Relaxed crystal structures

MgZn7Se8 (F-43m), relaxed in HSE06:
{"group": "F-43m", "cell": {"a": 11.468}, "sites": [["Mg", "4a", 0, 0, 0], ["Zn", "4b", 0.5, 0.5, 0.5], ["Zn", "24g", -0.0001, 0.25, 0.25], ["Se", "16e", 0.1278, 0.1278, 0.1278], ["Se", "16e", 0.6251, 0.6251, 0.6251]]}

AgZn2AlSe4 (I-42m), relaxed in HSE06:
{"group": "I-42m", "cell": {"a": 5.841, "c": 11.231}, "sites": [["Ag", "2a", 0, 0, 0], ["Zn", "4d", 0, 0.5, 0.25], ["Al", "2b", 0, 0, 0.5], ["Se", "8i", 0.2322, 0.2322, 0.3721]]}

Zn3BeSe4 (I-42m), relaxed in HSE06:
{"group": "I-42m", "cell": {"a": 5.564, "c": 11.093}, "sites": [["Be", "2a", 0, 0, 0], ["Zn", "2b", 0, 0, 0.5], ["Zn", "4d", 0, 0.5, 0.25], ["Se", "8i", 0.2329, 0.2329, 0.118]]}

AgZn2AlSe4 (I-4), relaxed in HSE06:
{"group": "I-4", "cell": {"a": 5.749, "c": 11.584}, "sites": [["Ag", "2a", 0, 0, 0], ["Zn", "2b", 0, 0, 0.5], ["Zn", "2c", 0, 0.5, 0.25], ["Al", "2d", 0, 0.5, 0.75], ["Se", "8g", 0.2689, 0.2562, 0.1322]]}
